Relaxed crystal structures

Mg8Pd (I4/mmm), relaxed in r2SCAN:
{"group": "I4/mmm", "cell": {"a": 10.309, "c": 3.485}, "sites": [["Mg", "8h", 0.3483, 0.3483, 0], ["Mg", "8i", 0.3328, 0, 0], ["Pd", "2a", 0, 0, 0]]}

YMg3Pd (P21/m), relaxed in r2SCAN:
{"group": "P2_1/m", "cell": {"a": 5.44, "b": 5.817, "c": 7.417, "beta": 108.01}, "sites": [["Y", "2e", 0.1028, 0.25, 0.3932], ["Mg", "2e", 0.0272, 0.25, 0.8963], ["Mg", "4f", 0.4953, 0, 0.7962], ["Pd", "2e", 0.669, 0.25, 0.5356]]}

Mg4Pd3 (R-3), relaxed in r2SCAN:
{"group": "R-3", "cell": {"a": 11.946, "c": 5.556}, "sites": [["Mg", "3a", 0, 0, 0], ["Mg", "3b", 0, 0, 0.5], ["Mg", "18f", 0.051, 0.2505, 0.1757], ["Pd", "18f", 0.05, 0.2323, 0.6797]]}

CaMg4Pd2 (P42/mnm), relaxed in r2SCAN:
{"group": "P4_2/mnm", "cell": {"a": 8.166, "c": 4.414}, "sites": [["Ca", "2a", 0, 0, 0], ["Mg", "8i", 0.1659, 0.5854, 0], ["Pd", "4f", 0.2674, 0.2674, 0]]}
